Relaxed structures from a DFT study of a free-standing (010) film of 6 cation layers cut from monoclinic (P21/c) Hf0.5Zr0.5O2; Hf and Zr in alternate planes, at -3% biaxial strain, bare

They can include metastable forms, forms that only their symmetry keeps from distorting, and reference structures, such as a clean host or a free molecule. Many lattices were held, and may come from another functional. Learned potentials proposed many of the starting structures, and made any amorphous part.

A bulk crystal (Hf0.5Zr0.5O2), relaxed in r2SCAN+rVV10 with the lattice of the film's plane held:
{"group": "P2_1", "cell": {"a": 4.954, "b": 5.318, "c": 5.11, "beta": 99.2}, "sites": [["Hf", "2a", 0.2788, 0.5426, 0.4606], ["O", "2a", 0.0845, 0.8646, 0.5612], ["O", "2a", 0.0898, 0.6304, 0.0636], ["O", "2a", 0.4413, 0.2631, 0.7341], ["O", "2a", 0.442, 0.2396, 0.238], ["Zr", "2a", 0.2782, 0.9596, 0.9612]]}

A film (6 Hf, 24 O and 6 Zr atoms), relaxed in r2SCAN+rVV10:
36
Lattice="4.954 0 0 0.8166 5.0448 0 0 0 29.2" pbc="T T F"
O 2.491 0.053 6.993
O 5.337 2.565 7.006
Zr 1.447 1.31 8.063
Hf 4.323 3.829 8.121
O 4.955 0.062 8.898
O 2.87 2.571 8.967
O 2.5 0.001 9.65
O 5.337 2.691 9.734
Zr 3.883 1.258 10.522
Hf 1.839 3.872 10.593
O 0.588 0.645 11.438
O 3.11 2.69 11.747
O 3.004 0.184 12.191
O 0.856 3.349 12.355
Zr 1.641 1.521 13.047
Hf 4.178 3.707 13.501
O 4.809 1.688 14.018
O 2.188 0.177 14.643
O 2.598 2.722 14.561
O 5.236 4.194 15.152
Zr 3.767 1.194 15.695
Hf 2.049 4.043 16.143
O 0.487 0.848 16.785
O 3.349 2.674 17.058
O 2.7 0.123 17.438
O 0.95 3.217 17.727
Zr 1.453 1.398 18.553
Hf 4.286 3.81 18.709
O 4.926 0.214 19.435
O 2.894 2.574 19.565
O 2.484 0.067 20.23
O 5.344 2.651 20.297
Hf 3.919 1.346 21.072
Zr 1.861 3.869 21.135
O 4.952 0.102 22.186
O 2.891 2.601 22.207

A film (6 Hf, 24 O and 6 Zr atoms), relaxed in r2SCAN+rVV10:
36
Lattice="4.954 0 0 0.8166 5.0448 0 0 0 29.2" pbc="T T F"
O 2.496 0.052 6.999
O 5.341 2.564 7.01
Zr 1.451 1.31 8.069
Hf 4.328 3.828 8.126
O 4.96 0.061 8.903
O 2.875 2.57 8.972
O 2.505 0 9.655
O 5.342 2.69 9.738
Zr 3.889 1.257 10.526
Hf 1.844 3.871 10.598
O 0.594 0.644 11.442
O 3.115 2.689 11.751
O 3.01 0.184 12.195
O 0.862 3.348 12.358
Zr 1.647 1.521 13.05
Hf 4.183 3.706 13.504
O 4.815 1.688 14.021
O 2.193 0.176 14.646
O 2.604 2.721 14.564
O 5.243 4.194 15.152
Zr 3.773 1.193 15.698
Hf 2.055 4.041 16.145
O 0.49 0.842 16.792
O 3.356 2.673 17.06
O 2.708 0.124 17.439
O 0.953 3.21 17.721
Zr 1.461 1.397 18.555
Hf 4.295 3.811 18.707
O 4.951 0.193 19.446
O 2.891 2.592 19.566
O 2.491 0.071 20.227
O 5.351 2.66 20.293
Zr 3.919 1.362 21.133
Hf 1.859 3.888 21.07
O 0.025 0.093 22.186
O 2.875 2.65 22.201
